Relaxed structures from a DFT study of SiHCH2CHCH2 adsorbed on Si-terminated MnP-type RhSi(011) (axes b < a < c)

They can include metastable forms and reference structures, such as a clean host or a free molecule. Learned potentials proposed many of the starting structures, and made any amorphous part.

A slab (C3H6Rh48Si49), relaxed in rev-vdW-DF2 with the first 48 atoms held:
106
Lattice="13.2151 0 0 -5.5688 11.9845 0 0 0 25" pbc="T T F"
Si 12.645 1.027 6
Si 5.431 1.414 6
Si 7.949 4.023 6
Si 0.735 4.41 6
Si 3.253 7.019 6
Si 9.255 7.406 6
Si -1.443 10.016 6
Si 4.559 10.403 6
Rh 10.353 0.718 6.726
Rh 1.421 2.201 6.726
Rh 5.657 3.714 6.726
Rh 9.94 5.197 6.726
Rh 0.961 6.71 6.726
Rh 5.244 8.194 6.726
Rh -3.735 9.707 6.726
Rh 0.548 11.19 6.726
Rh 3.475 0.243 6.992
Rh 7.711 1.756 6.992
Rh -1.221 3.239 6.992
Rh 3.015 4.752 6.992
Rh 7.298 6.235 6.992
Rh -1.681 7.748 6.992
Rh 2.602 9.231 6.992
Rh 6.838 10.744 6.992
Si 3.701 2.543 7.718
Si 9.702 2.93 7.718
Si -0.995 5.539 7.718
Si 5.006 5.926 7.718
Si 7.524 8.535 7.718
Si 0.31 8.922 7.718
Si 2.828 11.531 7.718
Si -4.386 11.918 7.718
Si 0.161 2.173 8.795
Si 6.162 2.559 8.795
Si 8.68 5.169 8.795
Si 1.466 5.556 8.795
Si 3.984 8.165 8.795
Si -3.23 8.552 8.795
Si -0.712 11.161 8.795
Si 5.289 11.548 8.795
Rh 6.848 0.35 9.521
Rh 11.084 1.863 9.521
Rh 2.152 3.346 9.521
Rh 6.388 4.859 9.521
Rh -2.544 6.343 9.521
Rh 1.692 7.856 9.521
Rh 5.975 9.339 9.521
Rh -3.004 10.852 9.521
Rh 4.222 1.393 9.739
Rh 8.442 2.925 9.73
Rh -0.475 4.39 9.74
Rh 8.048 7.383 9.715
Rh -0.949 8.913 9.737
Rh 7.569 11.896 9.747
Rh 3.764 5.942 9.783
Rh 3.361 10.41 9.776
Si 9.124 0.731 10.45
Si 1.937 1.078 10.482
Si 4.425 3.705 10.495
Si 10.449 4.081 10.488
Si -0.281 6.699 10.478
Si 5.779 7.087 10.478
Si 8.265 9.682 10.456
Si 1.053 10.068 10.493
Si 11.707 0.808 11.612
Si 4.756 9.374 11.634
Si 5.611 0.445 11.669
Si 0.915 3.449 11.67
Si 6.998 3.768 11.667
Si 9.412 6.444 11.655
Si 2.259 6.746 11.656
Si -2.398 9.777 11.664
Rh 7.731 1.539 12.241
Rh 7.104 6.153 12.221
Rh 3.309 0.153 12.283
Rh -1.391 3.147 12.286
Rh 3 4.542 12.295
Rh -1.714 7.568 12.256
Rh 2.42 9.124 12.266
Rh 6.757 10.571 12.315
Rh 0.705 1.142 12.487
Rh 5.021 2.62 12.502
Rh 9.219 4.144 12.498
Rh 0.284 5.618 12.5
Rh 4.432 7.125 12.505
Rh 8.79 8.623 12.475
Rh -0.168 10.143 12.515
Rh 4.151 11.55 12.585
Si 9.93 1.93 13.038
Si -2.014 5.332 13.043
Si 0.502 7.923 13.041
Si -4.161 10.907 13.039
Si 2.702 2.322 13.053
Si 5.25 4.935 13.066
Si 1.831 11.301 13.065
Si 6.545 8.268 13.272
Si 5.766 11.204 14.344
C 4.338 7.935 14.547
H 3.6 8.746 14.572
H 3.937 7.04 15.04
C 5.705 8.393 15.002
H 11.763 0.462 15.08
C 5.751 9.79 15.624
H 6.176 7.635 15.652
H 6.697 9.932 16.18
H 4.935 9.937 16.356

A slab (C3H6Rh48Si49), relaxed in rev-vdW-DF2 with the first 48 atoms held:
106
Lattice="13.2151 0 0 -5.5688 11.9845 0 0 0 25" pbc="T T F"
Si 12.645 1.027 6
Si 5.431 1.414 6
Si 7.949 4.023 6
Si 0.735 4.41 6
Si 3.253 7.019 6
Si 9.255 7.406 6
Si -1.443 10.016 6
Si 4.559 10.403 6
Rh 10.353 0.718 6.726
Rh 1.421 2.201 6.726
Rh 5.657 3.714 6.726
Rh 9.94 5.197 6.726
Rh 0.961 6.71 6.726
Rh 5.244 8.194 6.726
Rh -3.735 9.707 6.726
Rh 0.548 11.19 6.726
Rh 3.475 0.243 6.992
Rh 7.711 1.756 6.992
Rh -1.221 3.239 6.992
Rh 3.015 4.752 6.992
Rh 7.298 6.235 6.992
Rh -1.681 7.748 6.992
Rh 2.602 9.231 6.992
Rh 6.838 10.744 6.992
Si 3.701 2.543 7.718
Si 9.702 2.93 7.718
Si -0.995 5.539 7.718
Si 5.006 5.926 7.718
Si 7.524 8.535 7.718
Si 0.31 8.922 7.718
Si 2.828 11.531 7.718
Si -4.386 11.918 7.718
Si 0.161 2.173 8.795
Si 6.162 2.559 8.795
Si 8.68 5.169 8.795
Si 1.466 5.556 8.795
Si 3.984 8.165 8.795
Si -3.23 8.552 8.795
Si -0.712 11.161 8.795
Si 5.289 11.548 8.795
Rh 6.848 0.35 9.521
Rh 11.084 1.863 9.521
Rh 2.152 3.346 9.521
Rh 6.388 4.859 9.521
Rh -2.544 6.343 9.521
Rh 1.692 7.856 9.521
Rh 5.975 9.339 9.521
Rh -3.004 10.852 9.521
Rh 4.211 1.368 9.702
Rh 8.441 2.929 9.73
Rh 3.746 5.925 9.694
Rh -0.949 8.92 9.725
Rh 3.352 10.381 9.744
Rh 7.577 11.915 9.747
Rh -0.46 4.416 9.778
Rh 8.037 7.377 9.752
Si 4.444 3.723 10.372
Si -0.272 6.725 10.441
Si 9.13 0.714 10.468
Si 1.932 1.083 10.529
Si 10.446 4.076 10.491
Si 5.758 7.043 10.542
Si 8.252 9.694 10.49
Si 1.066 10.061 10.497
Si 5.61 0.384 11.635
Si 2.344 6.846 11.568
Si 11.746 0.789 11.69
Si 0.942 3.381 11.688
Si 6.94 3.826 11.734
Si 9.395 6.435 11.683
Si 4.756 9.419 11.682
Si -2.383 9.775 11.674
Rh 2.952 4.604 12.114
Rh 7.692 1.57 12.222
Rh -1.673 7.535 12.225
Rh 3.305 0.159 12.267
Rh 4.982 2.554 12.252
Rh -1.378 3.153 12.281
Rh 2.452 9.152 12.307
Rh 6.847 10.553 12.282
Rh 7.106 6.126 12.351
Rh 9.219 4.146 12.506
Rh 0.333 5.583 12.546
Rh 4.525 7.117 12.546
Rh 8.842 8.619 12.503
Rh -0.151 10.13 12.522
Rh 4.144 11.617 12.476
Rh 0.761 1.196 12.571
Si 9.93 1.933 13.013
Si 0.541 7.917 13.032
Si -2 5.319 13.059
Si 6.53 8.301 13.096
Si -4.135 10.932 13.075
Si 1.848 11.335 13.053
Si 2.868 2.389 13.331
Si 5.081 4.774 13.335
Si 2.098 5.426 14.168
H 2.596 6.73 14.743
C 3.339 3.129 15.101
C 4.714 3.888 15.053
H 5.545 3.177 15.202
C 2.203 4.086 15.514
H 1.24 3.555 15.585
H 3.414 2.297 15.826
H 4.76 4.606 15.893
H 2.411 4.552 16.493

A slab (C3H6Rh48Si49), relaxed in rev-vdW-DF2 with the first 48 atoms held:
106
Lattice="13.2151 0 0 -5.5688 11.9845 0 0 0 25" pbc="T T F"
Si 12.645 1.027 6
Si 5.431 1.414 6
Si 7.949 4.023 6
Si 0.735 4.41 6
Si 3.253 7.019 6
Si 9.255 7.406 6
Si -1.443 10.016 6
Si 4.559 10.403 6
Rh 10.353 0.718 6.726
Rh 1.421 2.201 6.726
Rh 5.657 3.714 6.726
Rh 9.94 5.197 6.726
Rh 0.961 6.71 6.726
Rh 5.244 8.194 6.726
Rh -3.735 9.707 6.726
Rh 0.548 11.19 6.726
Rh 3.475 0.243 6.992
Rh 7.711 1.756 6.992
Rh -1.221 3.239 6.992
Rh 3.015 4.752 6.992
Rh 7.298 6.235 6.992
Rh -1.681 7.748 6.992
Rh 2.602 9.231 6.992
Rh 6.838 10.744 6.992
Si 3.701 2.543 7.718
Si 9.702 2.93 7.718
Si -0.995 5.539 7.718
Si 5.006 5.926 7.718
Si 7.524 8.535 7.718
Si 0.31 8.922 7.718
Si 2.828 11.531 7.718
Si -4.386 11.918 7.718
Si 0.161 2.173 8.795
Si 6.162 2.559 8.795
Si 8.68 5.169 8.795
Si 1.466 5.556 8.795
Si 3.984 8.165 8.795
Si -3.23 8.552 8.795
Si -0.712 11.161 8.795
Si 5.289 11.548 8.795
Rh 6.848 0.35 9.521
Rh 11.084 1.863 9.521
Rh 2.152 3.346 9.521
Rh 6.388 4.859 9.521
Rh -2.544 6.343 9.521
Rh 1.692 7.856 9.521
Rh 5.975 9.339 9.521
Rh -3.004 10.852 9.521
Rh 4.222 1.391 9.737
Rh 8.443 2.929 9.729
Rh -0.476 4.391 9.74
Rh 3.745 5.916 9.732
Rh 8.045 7.385 9.721
Rh -0.948 8.914 9.738
Rh 3.367 10.417 9.79
Rh 7.567 11.888 9.767
Si 9.12 0.741 10.441
Si 1.939 1.08 10.486
Si 4.43 3.704 10.483
Si 10.452 4.086 10.49
Si -0.273 6.703 10.482
Si 5.764 7.072 10.469
Si 8.263 9.679 10.47
Si 1.062 10.063 10.497
Si 11.726 0.818 11.607
Si 5.617 0.446 11.665
Si 0.919 3.458 11.666
Si 7.01 3.775 11.667
Si 9.43 6.464 11.659
Si 2.298 6.779 11.66
Si 4.765 9.391 11.661
Si -2.393 9.782 11.662
Rh 7.726 1.549 12.24
Rh 7.131 6.143 12.238
Rh 3.319 0.159 12.288
Rh -1.382 3.157 12.289
Rh 3.015 4.565 12.27
Rh -1.696 7.577 12.268
Rh 2.447 9.137 12.3
Rh 6.761 10.585 12.442
Rh 0.716 1.154 12.5
Rh 5.024 2.624 12.497
Rh 9.234 4.161 12.505
Rh 0.307 5.631 12.499
Rh 4.528 7.129 12.452
Rh 8.797 8.641 12.494
Rh -0.161 10.145 12.512
Rh 4.145 11.572 12.555
Si 9.924 1.952 13.023
Si 2.713 2.34 13.041
Si -1.992 5.344 13.045
Si 0.541 7.93 13.05
Si 5.249 4.934 13.054
Si -4.133 10.926 13.062
Si 1.829 11.31 13.077
Si 6.527 8.267 13.234
Si 5.716 11.463 14.313
H 11.757 0.734 14.998
H 6.33 7.059 15.41
C 6.436 8.146 15.384
H 4.324 8.483 15.379
C 5.303 8.928 15.595
H 7.408 8.53 15.713
C 5.356 10.336 15.899
H 4.415 10.742 16.297
H 6.206 10.605 16.547

A slab (C3H6Rh48Si49), relaxed in rev-vdW-DF2 with the first 48 atoms held:
106
Lattice="13.2151 0 0 -5.5688 11.9845 0 0 0 25" pbc="T T F"
Si 12.645 1.027 6
Si 5.431 1.414 6
Si 7.949 4.023 6
Si 0.735 4.41 6
Si 3.253 7.019 6
Si 9.255 7.406 6
Si -1.443 10.016 6
Si 4.559 10.403 6
Rh 10.353 0.718 6.726
Rh 1.421 2.201 6.726
Rh 5.657 3.714 6.726
Rh 9.94 5.197 6.726
Rh 0.961 6.71 6.726
Rh 5.244 8.194 6.726
Rh -3.735 9.707 6.726
Rh 0.548 11.19 6.726
Rh 3.475 0.243 6.992
Rh 7.711 1.756 6.992
Rh -1.221 3.239 6.992
Rh 3.015 4.752 6.992
Rh 7.298 6.235 6.992
Rh -1.681 7.748 6.992
Rh 2.602 9.231 6.992
Rh 6.838 10.744 6.992
Si 3.701 2.543 7.718
Si 9.702 2.93 7.718
Si -0.995 5.539 7.718
Si 5.006 5.926 7.718
Si 7.524 8.535 7.718
Si 0.31 8.922 7.718
Si 2.828 11.531 7.718
Si -4.386 11.918 7.718
Si 0.161 2.173 8.795
Si 6.162 2.559 8.795
Si 8.68 5.169 8.795
Si 1.466 5.556 8.795
Si 3.984 8.165 8.795
Si -3.23 8.552 8.795
Si -0.712 11.161 8.795
Si 5.289 11.548 8.795
Rh 6.848 0.35 9.521
Rh 11.084 1.863 9.521
Rh 2.152 3.346 9.521
Rh 6.388 4.859 9.521
Rh -2.544 6.343 9.521
Rh 1.692 7.856 9.521
Rh 5.975 9.339 9.521
Rh -3.004 10.852 9.521
Rh 4.241 1.417 9.748
Rh 8.436 2.92 9.734
Rh -0.465 4.392 9.73
Rh 8.05 7.386 9.722
Rh -0.95 8.909 9.736
Rh 3.352 10.386 9.736
Rh 7.57 11.909 9.733
Rh 3.743 5.917 9.753
Si 9.115 0.709 10.487
Si 1.949 1.081 10.476
Si 4.424 3.74 10.5
Si 10.452 4.077 10.467
Si -0.267 6.693 10.48
Si 5.767 7.073 10.463
Si 8.251 9.694 10.488
Si 1.064 10.059 10.477
Si 5.601 0.386 11.645
Si 2.307 6.773 11.643
Si 11.69 0.769 11.659
Si 0.966 3.39 11.67
Si 6.939 3.791 11.682
Si 9.437 6.446 11.658
Si 4.747 9.445 11.672
Si -2.392 9.752 11.672
Rh 3.288 0.109 12.24
Rh -1.38 3.145 12.234
Rh 7.142 6.147 12.218
Rh 7.681 1.565 12.266
Rh 2.967 4.579 12.318
Rh -1.678 7.544 12.266
Rh 2.447 9.137 12.26
Rh 6.834 10.547 12.263
Rh 0.699 1.131 12.444
Rh 4.97 2.494 12.438
Rh 4.53 7.137 12.447
Rh 9.216 4.147 12.469
Rh 0.324 5.605 12.487
Rh 8.833 8.61 12.501
Rh -0.155 10.117 12.497
Rh 4.13 11.622 12.507
Si 9.927 1.948 13.019
Si -1.991 5.308 13.026
Si 0.548 7.915 13.039
Si 6.525 8.3 13.047
Si 1.837 11.306 13.047
Si -4.152 10.916 13.071
Si 2.706 2.252 13.276
Si 5.253 4.981 13.251
C 2.37 4.479 14.458
H 1.307 4.775 14.52
Si 5.398 3.211 14.695
C 2.566 3.06 15
H 2.97 5.247 14.966
H 6.677 2.929 15.418
H 1.699 2.718 15.589
C 3.873 2.87 15.775
H 3.952 1.833 16.146
H 3.907 3.536 16.658

A slab (C3H6Rh48Si49), relaxed in rev-vdW-DF2 with the first 48 atoms held:
106
Lattice="13.2151 0 0 -5.5688 11.9845 0 0 0 25" pbc="T T F"
Si 12.645 1.027 6
Si 5.431 1.414 6
Si 7.949 4.023 6
Si 0.735 4.41 6
Si 3.253 7.019 6
Si 9.255 7.406 6
Si -1.443 10.016 6
Si 4.559 10.403 6
Rh 10.353 0.718 6.726
Rh 1.421 2.201 6.726
Rh 5.657 3.714 6.726
Rh 9.94 5.197 6.726
Rh 0.961 6.71 6.726
Rh 5.244 8.194 6.726
Rh -3.735 9.707 6.726
Rh 0.548 11.19 6.726
Rh 3.475 0.243 6.992
Rh 7.711 1.756 6.992
Rh -1.221 3.239 6.992
Rh 3.015 4.752 6.992
Rh 7.298 6.235 6.992
Rh -1.681 7.748 6.992
Rh 2.602 9.231 6.992
Rh 6.838 10.744 6.992
Si 3.701 2.543 7.718
Si 9.702 2.93 7.718
Si -0.995 5.539 7.718
Si 5.006 5.926 7.718
Si 7.524 8.535 7.718
Si 0.31 8.922 7.718
Si 2.828 11.531 7.718
Si -4.386 11.918 7.718
Si 0.161 2.173 8.795
Si 6.162 2.559 8.795
Si 8.68 5.169 8.795
Si 1.466 5.556 8.795
Si 3.984 8.165 8.795
Si -3.23 8.552 8.795
Si -0.712 11.161 8.795
Si 5.289 11.548 8.795
Rh 6.848 0.35 9.521
Rh 11.084 1.863 9.521
Rh 2.152 3.346 9.521
Rh 6.388 4.859 9.521
Rh -2.544 6.343 9.521
Rh 1.692 7.856 9.521
Rh 5.975 9.339 9.521
Rh -3.004 10.852 9.521
Rh -0.472 4.387 9.737
Rh 3.744 5.921 9.712
Rh -0.949 8.918 9.741
Rh 3.346 10.379 9.728
Rh 7.571 11.906 9.734
Rh 4.236 1.433 9.791
Rh 8.439 2.914 9.759
Rh 8.035 7.372 9.798
Si 9.146 0.695 10.443
Si 4.434 3.743 10.448
Si 1.931 1.076 10.511
Si 10.455 4.084 10.47
Si -0.275 6.703 10.475
Si 5.765 7.049 10.491
Si 8.247 9.707 10.479
Si 1.058 10.063 10.475
Si 5.584 0.425 11.637
Si 11.717 0.789 11.649
Si 6.943 3.86 11.619
Si 2.301 6.761 11.642
Si 0.915 3.433 11.669
Si 9.415 6.459 11.682
Si 4.743 9.453 11.659
Si -2.397 9.79 11.67
Rh 3.012 4.532 12.193
Rh 2.444 9.135 12.247
Rh 3.307 0.165 12.324
Rh 7.633 1.597 12.316
Rh -1.385 3.159 12.271
Rh -1.689 7.57 12.266
Rh 6.819 10.573 12.271
Rh 4.527 7.134 12.432
Rh 0.712 1.167 12.529
Rh 9.227 4.147 12.476
Rh 0.318 5.621 12.485
Rh 7.148 6.051 12.518
Rh 8.812 8.627 12.486
Rh -0.159 10.139 12.499
Rh 4.104 11.635 12.483
Rh 5.037 2.619 12.558
Si 9.961 1.926 12.991
Si -1.98 5.337 13.022
Si 0.546 7.921 13.034
Si 6.507 8.33 13.044
Si 1.833 11.29 13.041
Si 2.709 2.348 13.113
Si -4.163 10.925 13.059
Si 5.069 4.965 13.332
Si 6.678 2.445 14.289
C 7.055 5.334 14.697
H 8.674 3.873 14.816
C 7.592 3.958 15.047
C 5.586 5.391 15.102
H 7.696 6.137 15.083
H 5.232 6.412 15.31
H 6.299 1.542 15.433
H 5.314 4.718 15.932
H 7.506 3.835 16.148
